Relaxed point defects in Lu5Pd2Au (P4/ncc)

Each is one defect in a periodic cell, named by the atoms that it adds and removes. Nearby atoms may have rearranged, and its site needn't be the most stable one. Unless it was free, the lattice is the bulk crystal's, which may come from another functional.

One interstitial H atom (Au4HLu20Pd8), relaxed in r2SCAN with the lattice free:
33
Lattice="7.4694 0 0 0 7.4694 0 0 0 13.2274" pbc="T T T"
Au 1.872 1.866 0.027
Lu 6.693 0.55 1.391
Lu 4.52 3.181 1.391
Lu 0.554 4.501 1.369
Lu 3.19 6.699 1.369
Lu 1.872 1.866 2.997
Pd 4.588 0.854 3.315
Pd 6.625 2.877 3.315
Pd 2.892 4.588 3.29
Pd 0.852 6.613 3.29
Lu 5.607 5.6 3.649
Lu 0.802 4.294 5.217
Lu 2.942 6.906 5.217
Lu 6.918 0.757 5.254
Lu 4.296 2.974 5.254
Au 1.872 1.866 6.626
H 5.607 1.866 6.608
Au 5.607 5.6 6.59
Lu 4.498 0.555 7.962
Lu 6.715 3.177 7.962
Lu 3.178 4.53 7.999
Lu 0.566 6.67 7.999
Lu 1.872 1.866 9.567
Pd 6.618 0.847 9.902
Pd 4.595 2.885 9.902
Pd 0.859 4.58 9.926
Pd 2.885 6.62 9.926
Lu 5.607 5.6 10.22
Lu 4.291 0.779 11.825
Lu 6.922 2.952 11.825
Lu 2.971 4.283 11.848
Lu 0.773 6.918 11.848
Au 5.607 5.6 13.19
